Relaxed point defects in ClPS2Zn4 (I-42m)

Each is one defect in a periodic cell, named by the atoms that it adds and removes. Nearby atoms may have rearranged, and its site needn't be the most stable one. Unless it was free, the lattice is the bulk crystal's, which may come from another functional.

Cl in place of one Zn atom (Cl7P6S12Zn23, charge -2, atomic moments summing to 0.5 μB), loosely relaxed in r2SCAN:
48
Lattice="2.7222 -8.1667 -5.5588 2.7222 8.1667 -5.5588 8.1667 -2.7222 5.5588" pbc="T T T"
Cl 5.548 0.027 -9.436
S 5.437 -2.9 -8.132
Zn 6.683 -0.98 -7.365
Zn 4.518 1.193 -7.336
Zn 4.108 -4.324 -6.891
P 5.572 0.047 -5.657
P 5.504 -5.482 -5.532
Cl 2.756 -2.692 -5.517
P 10.979 -0.087 -5.451
Cl 8.204 2.768 -5.466
P 5.376 5.541 -5.478
Cl 8.165 -2.804 -5.391
Cl 2.685 2.77 -5.439
Zn 4.383 -1.191 -4.208
Zn 9.692 -6.462 -4.098
Zn 9.649 -1.293 -4.054
Zn 6.71 1.263 -4.117
Zn 4.16 4.22 -4.06
Zn 6.634 -4.279 -3.951
Zn 12.096 -4.258 -3.892
S 2.885 -0.035 -2.89
S 10.88 2.631 -2.828
S 8.042 5.454 -2.836
S 5.704 -7.976 -2.745
S 8.209 -5.387 -2.653
S 2.912 -5.223 -2.749
S 5.492 -2.653 -2.736
S 8.184 0.034 -2.736
S 5.467 2.735 -2.749
S 10.783 -2.707 -2.605
Zn 9.275 -9.359 -1.579
Zn 1.561 -1.584 -1.61
Zn 3.984 1.439 -1.46
Zn 3.92 -3.794 -1.362
Zn 6.983 -1.455 -1.402
Zn 9.442 1.497 -1.374
Zn 6.9 4.036 -1.399
Zn 7.091 -6.974 -1.319
Zn 9.357 -3.881 -1.286
Cl 5.502 0.064 -0.007
P 8.242 2.856 -0.001
P 8.13 -2.659 0.148
Zn 9.481 -7.031 1.55
Zn 3.874 -1.372 1.5
Zn 6.913 -3.946 1.561
Zn 9.409 -1.439 1.584
S 8.081 0.158 2.727
Cl 8.356 -2.541 4.364

S in place of one Zn atom (Cl6P6S13Zn23, charge +2), loosely relaxed in r2SCAN:
48
Lattice="2.7222 -8.1667 -5.5588 2.7222 8.1667 -5.5588 8.1667 -2.7222 5.5588" pbc="T T T"
S 5.408 -2.798 -8.286
Zn 6.564 -1.284 -6.997
Zn 4.175 1.167 -6.998
Zn 4.12 -4.239 -6.916
P 10.866 -0.087 -5.663
Cl 8.108 -2.737 -5.557
P 5.492 0.063 -5.556
Cl 2.766 2.704 -5.613
P 5.346 5.39 -5.594
Cl 2.772 -2.711 -5.534
P 5.483 -5.425 -5.364
S 4.21 -6.624 -4.114
Zn 12.088 -4.287 -4.144
Zn 9.646 -1.202 -4.118
Zn 4.25 -1.134 -4.074
Zn 4.203 4.153 -4.07
Zn 6.777 -4.097 -3.956
Zn 6.643 1.246 -4.01
S 2.982 -5.411 -2.862
S 8.05 5.418 -2.858
S 5.439 -7.887 -2.842
S 8.261 -5.377 -2.754
S 10.94 -2.694 -2.848
S 8.185 0.02 -2.798
S 5.497 -2.614 -2.743
S 2.703 -0.017 -2.73
S 5.348 2.685 -2.676
Zn 9.363 -9.516 -1.539
Zn 9.457 -3.839 -1.452
Zn 1.413 -1.555 -1.514
Zn 9.427 1.485 -1.477
Zn 6.933 3.915 -1.46
Zn 7.02 -6.762 -1.387
Zn 4.115 -3.85 -1.364
Zn 7.039 -1.442 -1.426
Zn 3.92 1.366 -1.352
Cl 10.629 5.16 -0.348
Cl 5.465 -5.414 0.013
P 8.206 -2.696 0.041
P 8.141 2.649 -0.025
Cl 5.407 -0.004 0.056
Zn 9.352 -6.893 1.232
Zn 3.949 -1.529 1.3
Zn 6.943 -3.948 1.454
Zn 9.436 -1.469 1.485
Zn 6.985 1.466 1.494
S 8.185 -5.539 2.681
S 8.183 -0.029 2.832

S in place of one Zn atom (Cl6P6S13Zn23, charge +1, atomic moments summing to 0.7 μB), loosely relaxed in r2SCAN:
48
Lattice="2.7222 -8.1667 -5.5588 2.7222 8.1667 -5.5588 8.1667 -2.7222 5.5588" pbc="T T T"
S 5.447 -2.719 -8.323
S 8.288 -0.061 -8.256
Zn 4.141 -4.145 -7.044
Zn 6.702 -1.209 -7.015
Zn 4.21 1.201 -7.043
Cl 2.745 -2.671 -5.569
P 5.484 0.054 -5.578
Cl 2.757 2.699 -5.613
P 5.407 5.373 -5.57
Cl 8.144 -2.76 -5.501
P 5.396 -5.285 -5.427
S 4.031 -6.388 -4.267
Zn 12.094 -4.274 -4.151
Zn 9.66 -1.204 -4.115
Zn 4.233 -1.12 -4.085
Zn 4.201 4.165 -4.073
Zn 6.769 -4.114 -3.962
Zn 6.631 1.258 -4.038
S 2.918 -5.26 -2.876
S 10.935 -2.7 -2.838
S 5.495 -2.604 -2.759
S 8.182 0.032 -2.804
S 8.12 5.363 -2.832
S 8.204 -5.432 -2.739
S 2.693 -0.001 -2.728
S 5.339 2.685 -2.667
Zn 9.402 -9.538 -1.503
Zn 9.436 -3.873 -1.479
Zn 1.463 -1.579 -1.488
Zn 9.419 1.496 -1.469
Zn 6.948 3.892 -1.453
Zn 7.004 -6.955 -1.432
Zn 4.154 -3.852 -1.352
Zn 6.998 -1.412 -1.43
Zn 3.859 1.419 -1.321
Cl 10.667 5.107 -0.323
P 8.233 -8.255 -0.04
Cl 5.48 -5.457 -0.004
P 8.183 -2.701 0.003
Cl 5.365 0.003 0.041
P 8.13 2.629 0.005
Zn 9.393 -6.893 1.323
Zn 6.956 -3.974 1.434
Zn 3.885 -1.569 1.467
Zn 9.409 -1.491 1.467
Zn 6.918 1.441 1.482
S 8.185 -5.516 2.704
S 8.175 -0.029 2.81

P in place of one Cl atom (Cl5P7S12Zn24, charge -2), relaxed in r2SCAN:
48
Lattice="2.7222 -8.1667 -5.5588 2.7222 8.1667 -5.5588 8.1667 -2.7222 5.5588" pbc="T T T"
S 5.424 -2.741 -8.368
Zn 6.667 -1.216 -7.112
Zn 4.224 1.227 -7.078
Zn 4.266 -4.252 -7.031
Cl 8.163 -2.71 -5.56
P 5.452 -0.012 -5.608
P 5.468 -5.442 -5.526
Cl 2.723 -2.704 -5.546
Cl 8.171 2.728 -5.53
Zn 4.066 -6.83 -4.326
Zn 12.268 -4.079 -4.337
Zn 6.692 -4.194 -4.115
Zn 4.215 -1.202 -4.114
Zn 9.688 -1.211 -4.104
Zn 6.666 1.229 -4.142
Zn 4.24 4.249 -4.113
S 5.459 -8.14 -2.812
S 2.734 -5.439 -2.815
S 8.165 -5.42 -2.767
S 5.468 -2.697 -2.785
S 10.876 -2.735 -2.797
S 2.729 -0.018 -2.776
S 8.144 0 -2.787
S 5.451 2.716 -2.8
S 10.905 2.704 -2.768
S 8.134 5.465 -2.756
Zn 6.936 -6.957 -1.491
Zn 3.938 -3.958 -1.514
Zn 3.916 1.518 -1.486
Zn 9.374 1.528 -1.474
Zn 6.974 3.918 -1.47
Zn 9.402 -3.917 -1.448
Zn 6.943 -1.482 -1.42
Zn 9.543 -9.551 -1.245
Zn 1.337 -1.354 -1.237
P 2.743 -2.743 -0.051
P 8.154 -8.163 -0.04
P 8.159 -2.729 0.041
Cl 5.434 -0.017 0.001
Cl 10.882 -0.016 0.001
P 8.144 2.696 0.026
Zn 9.348 -6.974 1.466
Zn 6.935 -3.938 1.543
Zn 3.911 -1.536 1.47
Zn 9.379 -1.488 1.517
Zn 6.948 1.482 1.487
S 8.149 0.017 2.807
P 8.162 -2.722 5.554

P in place of one Zn atom (Cl6P7S12Zn23, charge +3), loosely relaxed in r2SCAN:
48
Lattice="2.7222 -8.1667 -5.5588 2.7222 8.1667 -5.5588 8.1667 -2.7222 5.5588" pbc="T T T"
S 5.428 -2.835 -8.241
Zn 4.082 -4.244 -6.916
Zn 6.532 -1.335 -6.916
Zn 4.102 1.132 -6.945
P 10.803 -0.071 -5.661
Cl 2.748 -2.717 -5.552
Cl 2.749 2.71 -5.58
P 5.367 5.347 -5.6
Cl 8.087 -2.77 -5.549
P 5.488 0.079 -5.539
P 5.393 -5.501 -5.427
Cl 2.967 -7.91 -5.178
P 4.219 -6.655 -4.07
Zn 9.617 -1.23 -4.117
Zn 4.262 -1.141 -4.076
Zn 4.206 4.136 -4.062
Zn 6.698 -4.177 -3.984
Zn 6.663 1.257 -4.001
Zn 12.054 -4.343 -3.931
S 5.345 -7.953 -2.921
S 2.912 -5.513 -2.935
S 8.21 -5.434 -2.804
S 5.457 -2.671 -2.775
S 10.878 -2.71 -2.8
S 2.712 0.018 -2.767
S 8.189 0.019 -2.78
S 8.097 5.425 -2.846
S 5.382 2.697 -2.664
Zn 9.226 -9.264 -1.729
Zn 1.636 -1.685 -1.694
Zn 9.375 -3.907 -1.472
Zn 7.011 -1.484 -1.477
Zn 9.45 1.465 -1.458
Zn 6.941 -6.789 -1.428
Zn 4.094 -3.933 -1.401
Zn 3.952 1.375 -1.368
Zn 6.914 3.966 -1.433
Cl 5.443 -5.435 -0.004
P 8.17 -2.719 0.013
Cl 5.449 0.017 0.026
P 8.263 2.783 -0.05
Zn 9.319 -6.857 1.182
Zn 4.073 -1.597 1.195
Zn 6.944 -3.956 1.446
Zn 9.41 -1.483 1.434
Zn 7.035 1.564 1.421
S 8.187 -5.516 2.69
S 8.185 0.011 2.755

P in place of one Zn atom (Cl6P7S12Zn23, charge +1), loosely relaxed in r2SCAN:
48
Lattice="2.7222 -8.1667 -5.5588 2.7222 8.1667 -5.5588 8.1667 -2.7222 5.5588" pbc="T T T"
S 5.423 -2.764 -8.281
Zn 4.26 1.239 -7.053
Zn 6.632 -1.209 -7.036
Zn 4.174 -4.256 -6.911
Cl 8.127 -2.724 -5.562
P 5.478 0.056 -5.566
Cl 2.765 2.712 -5.606
P 5.351 5.433 -5.572
Cl 2.782 -2.705 -5.527
P 5.432 -5.463 -5.339
P 4.12 -6.746 -4.121
Zn 12.088 -4.296 -4.135
Zn 9.662 -1.215 -4.115
Zn 4.244 -1.138 -4.079
Zn 4.201 4.178 -4.068
Zn 6.739 -4.139 -3.978
Zn 6.648 1.245 -4.037
S 8.04 5.436 -2.884
S 5.451 -7.919 -2.799
S 2.962 -5.397 -2.813
S 10.958 -2.695 -2.826
S 8.186 0.015 -2.797
S 8.25 -5.38 -2.744
S 5.49 -2.625 -2.749
S 2.715 0.006 -2.735
S 5.368 2.696 -2.696
Zn 9.352 -9.496 -1.556
Zn 1.429 -1.561 -1.546
Zn 9.423 1.497 -1.474
Zn 6.938 3.937 -1.467
Zn 7.037 -6.803 -1.373
Zn 9.469 -3.855 -1.439
Zn 4.077 -3.835 -1.364
Zn 7.019 -1.447 -1.432
Zn 3.9 1.44 -1.348
Cl 10.555 5.082 -0.475
P 8.192 -8.242 -0.063
Cl 5.461 -5.418 0.024
P 8.201 -2.698 0.034
Cl 5.404 -0.006 0.045
P 8.122 2.65 -0.02
Zn 9.452 -6.982 1.334
Zn 3.878 -1.456 1.368
Zn 6.944 -3.953 1.456
Zn 9.432 -1.47 1.479
Zn 6.958 1.459 1.489
S 8.19 -5.558 2.665
S 8.189 -0.017 2.822

P in place of one Zn atom (Cl6P7S12Zn23, charge +2, atomic moments summing to 0.6 μB), loosely relaxed in r2SCAN:
48
Lattice="2.7222 -8.1667 -5.5588 2.7222 8.1667 -5.5588 8.1667 -2.7222 5.5588" pbc="T T T"
S 5.416 -2.786 -8.294
Zn 6.569 -1.279 -6.991
Zn 4.182 1.173 -7.005
Zn 4.135 -4.23 -6.933
P 10.861 -0.071 -5.65
Cl 8.106 -2.744 -5.562
Cl 2.755 2.702 -5.605
P 5.353 5.401 -5.586
Cl 2.76 -2.716 -5.532
P 5.477 0.054 -5.55
P 5.453 -5.453 -5.401
Zn 12.101 -4.277 -4.126
Zn 9.636 -1.209 -4.121
Zn 4.228 -1.143 -4.077
Zn 4.199 4.158 -4.075
P 4.259 -6.608 -4.041
Zn 6.761 -4.121 -3.967
Zn 6.647 1.238 -4.019
S 5.406 -7.935 -2.852
S 2.936 -5.447 -2.866
S 8.236 -5.403 -2.768
S 10.927 -2.696 -2.841
S 5.467 -2.648 -2.767
S 8.176 0.009 -2.792
S 8.078 5.427 -2.844
S 2.702 0 -2.737
S 5.372 2.696 -2.697
Zn 9.374 -9.484 -1.529
Zn 9.449 -3.866 -1.464
Zn 1.431 -1.533 -1.509
Zn 9.423 1.481 -1.474
Zn 6.936 3.925 -1.462
Zn 7 -6.773 -1.389
Zn 4.096 -3.86 -1.366
Zn 7.014 -1.473 -1.448
Zn 3.941 1.394 -1.378
Cl 10.717 5.26 -0.244
Cl 5.458 -5.414 -0.001
P 8.197 -2.713 0.021
Cl 5.422 -0.004 0.038
P 8.158 2.673 -0.026
Zn 9.359 -6.904 1.272
Zn 3.984 -1.533 1.296
Zn 6.952 -3.948 1.463
Zn 9.421 -1.478 1.466
Zn 6.992 1.476 1.484
S 8.186 -5.52 2.704
S 8.185 -0.021 2.818

Zn in place of one Cl atom (Cl5P6S12Zn25, charge +3), relaxed in r2SCAN:
48
Lattice="2.7222 -8.1667 -5.5588 2.7222 8.1667 -5.5588 8.1667 -2.7222 5.5588" pbc="T T T"
S 5.473 -2.739 -8.28
S 5.468 2.78 -8.239
Zn 6.682 -1.198 -7.004
Zn 4.252 1.221 -6.996
Zn 4.21 -4.192 -6.941
P 5.412 -5.501 -5.555
P 5.474 0.015 -5.551
Cl 2.74 -2.702 -5.535
Cl 8.17 -2.711 -5.527
Cl 2.751 2.738 -5.523
P 5.44 5.467 -5.503
Zn 6.62 -4.218 -4.116
Zn 4.264 -1.21 -4.106
Zn 9.669 -1.24 -4.106
Zn 6.681 1.234 -4.094
Zn 4.21 4.212 -4.072
Zn 4.387 -6.497 -3.834
Zn 11.994 -4.373 -3.819
S 8.177 -5.384 -2.796
S 5.439 -2.719 -2.779
S 10.911 -2.691 -2.765
S 2.75 0.023 -2.809
S 8.173 -0.006 -2.803
S 5.434 2.711 -2.774
S 10.858 2.741 -2.76
S 8.175 5.432 -2.766
S 5.511 -8.127 -2.68
Zn 9.277 -9.127 -1.674
Zn 1.743 -1.631 -1.647
Zn 9.409 -3.921 -1.46
Zn 6.968 -1.532 -1.531
Zn 3.951 1.488 -1.452
Zn 9.425 4.001 -1.472
Zn 7.017 -6.858 -1.408
Zn 4.01 -3.892 -1.383
Zn 9.416 1.239 -1.355
Zn 6.689 3.966 -1.347
P 8.2 -8.165 0.031
Cl 5.465 -5.436 0.009
P 8.204 -2.668 -0.029
P 8.203 2.746 -0.009
Cl 5.496 0.064 0.052
Zn 6.914 -3.967 1.239
Zn 9.641 -7.031 1.318
Zn 3.854 -1.241 1.321
Zn 9.413 -1.495 1.458
Zn 6.872 1.491 1.506
S 8.221 0.072 2.727

Zn in place of one Cl atom (Cl5P6S12Zn25, charge -1), relaxed in r2SCAN:
48
Lattice="2.7222 -8.1667 -5.5588 2.7222 8.1667 -5.5588 8.1667 -2.7222 5.5588" pbc="T T T"
S 8.242 -0.047 -8.198
S 5.423 2.771 -8.206
S 5.471 -2.821 -8.143
Zn 4.205 -4.371 -6.933
Zn 6.746 -1.295 -6.909
Zn 4.188 1.25 -6.938
Cl 2.731 2.777 -5.552
Cl 2.72 -2.756 -5.546
P 5.48 0.008 -5.544
P 5.239 -5.717 -5.416
Cl 8.124 -2.804 -5.433
Zn 4.241 -1.244 -4.132
Zn 9.739 -1.244 -4.104
Zn 6.668 1.276 -4.08
Zn 4.239 4.332 -4.077
Zn 6.49 -4.4 -4.021
Zn 3.928 -7.008 -3.868
Zn 12.441 -3.957 -3.852
S 2.769 0.05 -2.897
S 8.18 -5.481 -2.78
S 5.42 -2.729 -2.762
S 8.217 0.053 -2.796
S 10.849 -2.711 -2.654
S 5.433 2.775 -2.73
Zn 1.15 -1.211 -1.745
Zn 7.19 -7.14 -1.464
Zn 6.966 -1.458 -1.504
Zn 9.41 1.613 -1.474
Zn 7.007 4.004 -1.461
Zn 9.351 -3.969 -1.428
Zn 3.778 -3.745 -1.432
Zn 3.893 1.494 -1.419
P 8.419 -8.478 -0.094
Cl 5.403 -5.451 -0.056
P 2.424 -2.467 -0.118
Cl 5.515 0.076 -0.064
P 8.141 -2.698 -0.013
P 8.417 3.009 0.037
Zn 10.841 5.449 -0.031
Zn 6.842 -4.002 1.319
Zn 9.429 -7.091 1.401
Zn 3.808 -1.429 1.351
Zn 9.431 -1.444 1.375
Zn 7.117 1.728 1.409
S 8.128 -5.53 2.555
S 5.314 -2.732 2.561
S 8.196 0.086 2.642
Zn 6.929 -1.546 3.791

Zn in place of one Cl atom (Cl5P6S12Zn25, charge -3), relaxed in r2SCAN:
48
Lattice="2.7222 -8.1667 -5.5588 2.7222 8.1667 -5.5588 8.1667 -2.7222 5.5588" pbc="T T T"
Zn 5.444 0.031 -10.478
S 5.356 -2.807 -8.341
Zn 6.622 -1.188 -7.24
Zn 4.298 1.158 -7.237
Zn 4.307 -4.3 -6.963
P 5.46 -0.016 -5.67
Cl 8.22 -2.676 -5.561
P 5.613 -5.382 -5.475
Cl 2.736 -2.714 -5.479
Cl 8.149 2.733 -5.515
Zn 12.06 -4.264 -4.393
Zn 9.76 -1.282 -4.152
Zn 6.692 1.262 -4.245
Zn 4.15 4.308 -4.196
Zn 4.271 -6.667 -4.142
Zn 4.248 -1.165 -4.141
Zn 6.755 -4.178 -3.988
S 8.161 -0.041 -2.902
S 10.843 2.628 -2.881
S 5.396 2.749 -2.937
S 8.047 5.419 -2.862
S 2.769 0.052 -2.835
S 10.8 -2.812 -2.734
S 5.444 -2.659 -2.744
S 5.607 -8.077 -2.642
S 8.203 -5.462 -2.638
S 2.842 -5.291 -2.648
Zn 3.662 -3.536 -1.456
Zn 0.857 -0.955 -1.453
Zn 3.944 1.547 -1.503
Zn 9.343 1.474 -1.542
Zn 6.881 3.924 -1.542
Zn 7.328 -7.265 -1.401
Zn 6.969 -1.452 -1.436
Zn 9.391 -3.915 -1.319
P 2.352 -2.338 -0.064
Cl 10.853 0 -0.081
P 7.973 2.563 -0.094
P 8.575 -8.538 -0.02
Cl 5.386 -0.078 -0.047
P 8.127 -2.684 0.084
Zn 6.855 -4 1.448
Zn 9.431 -7.076 1.497
Zn 3.798 -1.475 1.469
Zn 9.412 -1.432 1.486
Zn 6.933 1.483 1.552
S 8.203 0.044 2.81
Zn 7.196 -1.872 4.097

Zn in place of one Cl atom (Cl5P6S12Zn25, charge +2, atomic moments summing to 0.5 μB), relaxed in r2SCAN:
48
Lattice="2.7222 -8.1667 -5.5588 2.7222 8.1667 -5.5588 8.1667 -2.7222 5.5588" pbc="T T T"
S 5.457 -2.753 -8.291
S 8.211 0.012 -8.27
S 5.444 2.765 -8.271
Zn 4.187 -4.213 -6.956
Zn 6.679 -1.219 -6.999
Zn 4.234 1.231 -6.993
P 5.419 -5.487 -5.555
Cl 8.172 -2.735 -5.557
P 5.45 -0.003 -5.552
Cl 2.725 -2.717 -5.541
P 5.407 5.506 -5.528
Zn 6.643 -4.219 -4.112
Zn 4.237 -1.229 -4.094
Zn 9.658 -1.235 -4.117
Zn 6.673 1.228 -4.107
Zn 4.212 4.216 -4.102
Zn 4.369 -6.512 -3.864
Zn 12.009 -4.347 -3.859
S 8.185 -5.419 -2.799
S 5.436 -2.73 -2.776
S 10.891 -2.7 -2.764
S 2.73 0.018 -2.801
S 8.156 -0.018 -2.801
S 5.423 2.709 -2.793
S 10.849 2.717 -2.81
S 8.158 5.408 -2.816
Zn 9.399 -9.299 -1.592
Zn 1.57 -1.503 -1.551
Zn 9.391 -3.933 -1.457
Zn 6.952 -1.532 -1.494
Zn 9.422 1.358 -1.468
Zn 3.947 1.484 -1.452
Zn 6.796 3.981 -1.468
Zn 7.027 -6.94 -1.437
Zn 3.946 -3.885 -1.416
Zn 9.794 4.367 -1.038
P 8.222 2.78 -0.079
P 8.24 -8.213 0.015
Cl 5.445 -5.46 -0.028
P 8.175 -2.707 -0.006
Cl 10.888 0.022 -0.008
Cl 5.494 0.057 0.038
Zn 6.886 -4.009 1.304
Zn 9.51 -6.951 1.402
Zn 9.412 -1.489 1.439
Zn 3.935 -1.366 1.4
Zn 6.931 1.523 1.464
S 8.205 0.054 2.72

Zn in place of one Cl atom (Cl5P6S12Zn25, charge -2, atomic moments summing to 0.5 μB), relaxed in r2SCAN:
48
Lattice="2.7222 -8.1667 -5.5588 2.7222 8.1667 -5.5588 8.1667 -2.7222 5.5588" pbc="T T T"
Zn 5.465 0.047 -10.696
S 5.398 -2.809 -8.237
Zn 6.673 -1.241 -7.061
Zn 4.231 1.204 -7.074
Zn 4.238 -4.332 -6.946
P 5.455 -0.009 -5.592
Cl 8.089 2.772 -5.564
P 5.486 -5.487 -5.45
Cl 2.727 -2.728 -5.511
Cl 8.17 -2.718 -5.509
Zn 6.686 1.289 -4.185
Zn 12.172 -4.196 -4.095
Zn 9.756 -1.266 -4.15
Zn 4.236 -1.201 -4.108
Zn 4.189 4.338 -4.138
Zn 4.207 -6.724 -3.971
Zn 6.657 -4.23 -4.001
S 8.192 0.008 -2.877
S 2.748 0.047 -2.841
S 5.414 2.769 -2.849
S 8.202 -5.477 -2.712
S 10.827 -2.771 -2.704
S 5.43 -2.68 -2.725
S 5.568 -8.142 -2.628
S 2.772 -5.346 -2.638
Zn 0.894 -1.017 -1.609
Zn 7.328 -7.256 -1.471
Zn 6.989 -1.445 -1.477
Zn 3.926 1.528 -1.477
Zn 9.373 1.536 -1.532
Zn 6.942 3.957 -1.511
Zn 9.373 -3.944 -1.374
Zn 3.717 -3.649 -1.415
P 8.541 -8.551 -0.068
P 2.35 -2.38 -0.113
Cl 5.444 -0.003 -0.052
Cl 10.882 0.026 -0.054
P 8.133 -2.692 0.036
P 8.161 2.739 -0.032
Zn 9.439 -7.091 1.43
Zn 6.829 -4.003 1.375
Zn 3.779 -1.466 1.4
Zn 9.433 -1.44 1.423
Zn 6.976 1.527 1.444
S 8.123 -5.539 2.596
S 5.312 -2.735 2.631
S 8.197 0.038 2.733
Zn 7.15 -1.815 3.943

Zn in place of one S atom (Cl6P6S11Zn25, charge +4), relaxed in r2SCAN:
48
Lattice="2.7222 -8.1667 -5.5588 2.7222 8.1667 -5.5588 8.1667 -2.7222 5.5588" pbc="T T T"
S 5.434 -2.743 -8.309
S 8.14 -0.089 -8.298
Zn 4.175 -4.28 -7.069
Zn 6.654 -1.322 -6.95
Zn 3.794 0.666 -6.823
Zn 3.741 4.337 -6.502
Cl 2.769 -2.689 -5.58
Cl 8.167 -2.739 -5.566
P 10.92 -0.055 -5.555
P 5.476 0.012 -5.58
P 5.411 -5.385 -5.548
Zn 4.54 -7.061 -4.42
Zn 6.735 -4.279 -4.101
Zn 12.17 -4.312 -4.149
Zn 4.305 -1.228 -4.075
Zn 9.618 -1.239 -4.144
Zn 6.608 1.306 -4.142
Zn 4.437 4.37 -3.747
S 10.788 -2.863 -2.949
S 8.074 -0.04 -2.925
S 8.163 -5.563 -2.839
S 5.532 -2.737 -2.811
S 2.838 0.074 -2.81
S 5.529 2.731 -2.7
S 8.179 5.436 -2.732
Zn 9.114 1.513 -1.703
Zn 9.33 -4.059 -1.566
Zn 9.438 -9.337 -1.504
Zn 7.003 -7.049 -1.53
Zn 7.01 -1.49 -1.462
Zn 1.623 -1.223 -1.444
Zn 3.968 1.578 -1.422
Zn 6.963 3.99 -1.344
Zn 4.451 -3.686 -1.123
Cl 10.77 -0.18 -0.262
Cl 5.478 -5.441 0.033
P 8.226 -2.789 -0.044
P 2.74 -2.718 0.006
Cl 5.408 -0.088 0.015
Cl 0.049 -0.049 -0.016
P 8.213 2.66 -0.03
Zn 9.154 -6.502 1.001
Zn 6.854 -3.825 1.406
Zn 6.942 1.42 1.375
Zn 9.321 -1.624 1.546
Zn 4.067 -1.434 1.564
S 8.18 -0.03 2.723
S 8.269 -5.421 2.817

Zn in place of one S atom (Cl6P6S11Zn25, charge -2), relaxed in r2SCAN:
48
Lattice="2.7222 -8.1667 -5.5588 2.7222 8.1667 -5.5588 8.1667 -2.7222 5.5588" pbc="T T T"
S 5.449 -2.745 -8.288
S 8.285 -0.184 -8.326
Zn 4.882 0.996 -7.864
Zn 4.151 -4.212 -6.946
Zn 6.726 -1.247 -6.898
P 5.438 0.242 -5.724
Cl 8.165 -2.718 -5.584
P 5.111 -5.568 -5.377
Cl 2.659 2.8 -5.423
Cl 8.334 2.656 -5.265
Zn 9.661 -1.251 -4.159
Zn 4.199 -0.912 -4.224
Zn 3.955 -7.257 -4.108
Zn 6.681 1.246 -4.097
Zn 4.217 4.187 -4.116
Zn 12.026 -4.326 -4.043
Zn 5.826 -4.585 -3.404
Zn 3.294 -5.152 -3.212
S 5.498 -2.265 -2.876
S 8.007 -5.376 -2.75
S 10.883 -2.715 -2.828
S 2.667 0.1 -2.767
S 8.234 0.055 -2.783
S 5.38 2.703 -2.685
S 8.195 5.382 -2.733
Zn 6.963 -6.99 -1.459
Zn 4.267 -3.879 -1.507
Zn 9.348 -3.871 -1.482
Zn 1.649 -1.62 -1.541
Zn 9.365 -9.411 -1.436
Zn 6.992 -1.367 -1.445
Zn 9.434 1.518 -1.418
Zn 6.876 3.981 -1.38
Zn 3.81 1.577 -1.311
Cl 10.911 -5.222 -0.174
Cl 10.82 5.15 -0.223
P 8.203 -8.148 0.025
P 2.835 -2.853 -0.038
P 8.135 -2.658 0.018
P 8.092 2.665 0.015
Cl 5.371 0.059 0.066
Zn 9.351 -1.382 1.449
Zn 9.496 -6.954 1.522
Zn 6.996 -3.96 1.498
Zn 3.996 -1.639 1.468
Zn 6.787 1.551 1.499
S 8.192 -5.452 2.798
S 8.077 0.057 2.795

Zn in place of one S atom (Cl6P6S11Zn25, charge -4), relaxed in r2SCAN:
48
Lattice="2.7222 -8.1667 -5.5588 2.7222 8.1667 -5.5588 8.1667 -2.7222 5.5588" pbc="T T T"
S 5.478 -2.682 -8.339
Zn 4.653 1.005 -7.687
Zn 4.509 3.352 -7.404
Zn 4.261 -4.181 -6.999
Zn 6.699 -1.107 -7.035
Cl 8.179 -2.783 -5.596
P 5.377 0.047 -5.601
P 5.17 -5.504 -5.4
Cl 8.246 2.723 -5.285
Cl 2.585 2.747 -5.042
Zn 12.125 -4.245 -4.167
Zn 6.639 1.262 -4.161
Zn 6.531 -4.266 -4.093
Zn 9.748 -1.194 -4.09
Zn 4.255 4.2 -4.096
Zn 4.305 -1.169 -4.046
Zn 3.569 -5.849 -3.461
S 5.417 -8.16 -2.88
S 10.785 -2.843 -2.872
S 8.113 -5.485 -2.814
S 8.223 0.074 -2.823
S 5.613 -2.578 -2.743
S 2.741 -0.049 -2.685
S 5.411 2.681 -2.686
S 8.073 5.462 -2.725
Zn 4.164 -4.208 -1.721
Zn 6.901 -7.088 -1.574
Zn 9.587 1.538 -1.582
Zn 9.31 -3.956 -1.472
Zn 1.485 -1.64 -1.453
Zn 9.336 -9.445 -1.359
Zn 7.061 -1.354 -1.438
Zn 6.942 3.9 -1.392
Zn 3.784 1.586 -1.334
Cl 10.933 -5.259 -0.244
Cl 10.784 5.265 -0.192
P 2.836 -2.883 -0.085
P 8.147 -8.091 -0.005
P 8.167 -2.667 0.026
Cl 5.453 0.024 0.024
P 8.233 2.597 -0.045
Zn 9.833 -7.182 1.324
Zn 6.86 -3.832 1.479
Zn 3.796 -1.558 1.492
Zn 6.962 1.467 1.469
Zn 9.392 -1.543 1.589
S 8.152 -5.301 2.632
S 8.105 -0.026 2.861

Zn in place of one S atom (Cl6P6S11Zn25, charge +3, atomic moments summing to 0.5 μB), relaxed in r2SCAN:
48
Lattice="2.7222 -8.1667 -5.5588 2.7222 8.1667 -5.5588 8.1667 -2.7222 5.5588" pbc="T T T"
S 8.175 -0.144 -8.375
S 5.397 -2.729 -8.302
Zn 4.142 -4.26 -7.054
Zn 4.517 3.705 -7.127
Zn 6.644 -1.28 -6.996
Zn 3.959 1.067 -6.876
P 10.873 -0.082 -5.59
P 5.494 0.072 -5.589
P 5.378 5.362 -5.593
Cl 2.754 8.095 -5.579
P 5.388 -5.377 -5.536
Cl 2.735 -2.666 -5.544
Cl 8.123 -2.711 -5.547
Zn 4.515 -7.087 -4.45
Zn 12.095 -4.257 -4.079
Zn 6.689 -4.234 -4.085
Zn 9.598 -1.235 -4.115
Zn 4.233 -1.134 -4.106
Zn 6.646 1.255 -4.046
Zn 4.188 4.21 -3.954
S 8.147 -5.479 -2.8
S 10.844 -2.728 -2.833
S 5.51 -2.643 -2.824
S 8.156 0.014 -2.798
S 2.751 0.054 -2.771
S 8.178 5.367 -2.765
S 5.446 2.739 -2.741
S 10.971 2.672 -2.716
Zn 6.984 -7.039 -1.569
Zn 9.397 -9.411 -1.515
Zn 9.357 -3.962 -1.525
Zn 1.545 -1.378 -1.479
Zn 9.287 1.5 -1.471
Zn 6.991 -1.447 -1.43
Zn 3.932 1.567 -1.425
Zn 6.889 3.971 -1.39
Zn 4.48 -3.649 -1.116
Cl 5.479 -5.451 -0.006
P 8.181 -2.761 -0.011
Cl 5.388 -0.055 0.027
P 8.143 2.734 0.007
Cl 10.8 0.014 0.082
Zn 9.143 -6.576 1.034
Zn 6.919 1.477 1.429
Zn 6.948 -3.942 1.463
Zn 4.061 -1.567 1.462
Zn 9.332 -1.543 1.502
S 8.128 -0.019 2.756
